Relaxed crystal structures

Nb10Zn2C7 (Pm), relaxed in r2SCAN:
{"group": "Pm", "cell": {"a": 5.447, "b": 3.144, "c": 14.673, "beta": 97.15}, "sites": [["Zn", "1a", 0.6667, 0, 0], ["Zn", "1b", 0.1712, 0.5, 0.0001], ["Nb", "1a", 0.0531, 0, 0.1497], ["Nb", "1b", 0.5539, 0.5, 0.1523], ["C", "1a", 0.4112, 0, 0.2297], ["C", "1b", 0.9152, 0.5, 0.2326], ["Nb", "1a", 0.7808, 0, 0.3174], ["Nb", "1b", 0.2693, 0.5, 0.3205], ["C", "1a", 0.1366, 0, 0.4092], ["Nb", "1a", 0.498, 0, 0.5005], ["Nb", "1b", 1.0107, 0.5, 0.4982], ["C", "1a", 0.8632, 0, 0.5856], ["C", "1b", 0.3643, 0.5, 0.5839], ["Nb", "1a", 0.2244, 0, 0.6758], ["Nb", "1b", 0.7277, 0.5, 0.6769], ["C", "1a", 0.5917, 0, 0.7677], ["C", "1b", 0.0902, 0.5, 0.7672], ["Nb", "1a", 0.9508, 0, 0.8476], ["Nb", "1b", 0.4505, 0.5, 0.8468]]}

Nb5ZnC4 (R3m), no spin, relaxed in r2SCAN:
{"group": "R3m", "cell": {"a": 3.163, "c": 43.591}, "sites": [["Zn", "3a", 0, 0, 0.6667], ["Nb", "3a", 0, 0, 0.0505], ["C", "3a", 0, 0, 0.4093], ["Nb", "3a", 0, 0, 0.7734], ["C", "3a", 0, 0, 0.1369], ["Nb", "3a", 0, 0, 0.4995], ["C", "3a", 0, 0, 0.8625], ["Nb", "3a", 0, 0, 0.226], ["C", "3a", 0, 0, 0.5899], ["Nb", "3a", 0, 0, 0.949]]}

Nb4AuC3 (P63/mmc), relaxed in r2SCAN:
{"group": "P6_3/mmc", "cell": {"a": 3.153, "c": 24.393}, "sites": [["Nb", "4f", "1/3", "2/3", 0.0546], ["Nb", "4e", 0, 0, 0.1557], ["Au", "2c", "1/3", "2/3", 0.25], ["C", "2a", 0, 0, 0], ["C", "4f", "2/3", "1/3", 0.1081]]}

Nb4AuC3 (P63/mmc), relaxed in LDA:
{"group": "P6_3/mmc", "cell": {"a": 3.11, "c": 24.084}, "sites": [["Nb", "4f", "1/3", "2/3", 0.0547], ["Nb", "4e", 0, 0, 0.1561], ["Au", "2c", "1/3", "2/3", 0.25], ["C", "2a", 0, 0, 0], ["C", "4f", "2/3", "1/3", 0.1082]]}

Nb4C3 (R-3m), no spin, relaxed in r2SCAN:
{"group": "R-3m", "cell": {"a": 3.152, "c": 30.485}, "sites": [["Nb", "6c", 0, 0, 0.1253], ["Nb", "6c", 0, 0, 0.2897], ["C", "3a", 0, 0, 0], ["C", "6c", 0, 0, 0.4198]]}

Sc2Nb2C3 (R-3m), relaxed in r2SCAN:
{"group": "R-3m", "cell": {"a": 3.234, "c": 31.468}, "sites": [["Sc", "6c", 0, 0, 0.1195], ["Nb", "6c", 0, 0, 0.3722], ["C", "3a", 0, 0, 0], ["C", "6c", 0, 0, 0.7479]]}

Sc3Nb2C4 (R-3m), relaxed in r2SCAN:
{"group": "R-3m", "cell": {"a": 3.227, "c": 39.875}, "sites": [["Sc", "3a", 0, 0, 0], ["Sc", "6c", 0, 0, 0.2041], ["Nb", "6c", 0, 0, 0.398], ["C", "6c", 0, 0, 0.2981], ["C", "6c", 0, 0, 0.0986]]}

Sc6Nb3C8 (P-1), relaxed in r2SCAN:
{"group": "P-1", "cell": {"a": 5.612, "b": 5.618, "c": 7.261, "alpha": 75.45, "beta": 82.59, "gamma": 80.13}, "sites": [["Sc", "2i", 0.1145, 0.052, 0.2906], ["Sc", "2i", 0.2277, 0.5902, 0.0603], ["Sc", "2i", 0.3544, 0.1764, 0.825], ["Nb", "1g", 0, 0.5, 0.5], ["Nb", "2i", 0.4392, 0.7273, 0.6176], ["C", "2i", 0.1174, 0.5604, 0.7679], ["C", "2i", 0.2275, 0.1138, 0.5569], ["C", "2i", 0.3281, 0.6551, 0.3418], ["C", "2i", 0.4502, 0.2178, 0.1216]]}

Sc6Nb3C8 (P-31m), relaxed in LDA:
{"group": "P-31m", "cell": {"a": 5.501, "c": 7.938}, "sites": [["Nb", "1a", 0, 0, 0], ["Nb", "2c", "1/3", "2/3", 0], ["C", "6k", 0.332, 0, 0.157], ["Sc", "6k", 0.6487, 0, 0.325], ["C", "2d", "1/3", "2/3", 0.5]]}

Sc6Nb3C8 (P1), relaxed in r2SCAN:
{"group": "P1", "cell": {"a": 5.652, "b": 5.658, "c": 7.295, "alpha": 75.21, "beta": 83.62, "gamma": 79.65}, "sites": [["Nb", "1a", 0.1244, 0.0622, 0.311], ["Sc", "1a", 0.9039, 0.9307, 0.7206], ["Sc", "1a", 0.2376, 0.5857, 0.0613], ["Sc", "1a", 0.7927, 0.3984, 0.9514], ["Nb", "1a", 0.3817, 0.177, 0.824], ["Nb", "1a", 0.6398, 0.8209, 0.1829], ["Sc", "1a", 0.0156, 0.5008, 0.5048], ["Sc", "1a", 0.46, 0.7168, 0.6226], ["Sc", "1a", 0.5752, 0.2709, 0.3897], ["C", "1a", 0.1349, 0.5295, 0.788], ["C", "1a", 0.9079, 0.4309, 0.2301], ["C", "1a", 0.2335, 0.1041, 0.5585], ["C", "1a", 0.8103, 0.8892, 0.4305], ["C", "1a", 0.3557, 0.6814, 0.3285], ["C", "1a", 0.6667, 0.3161, 0.6849], ["C", "1a", 0.4492, 0.1963, 0.1159], ["C", "1a", 0.5707, 0.7848, 0.9039]]}
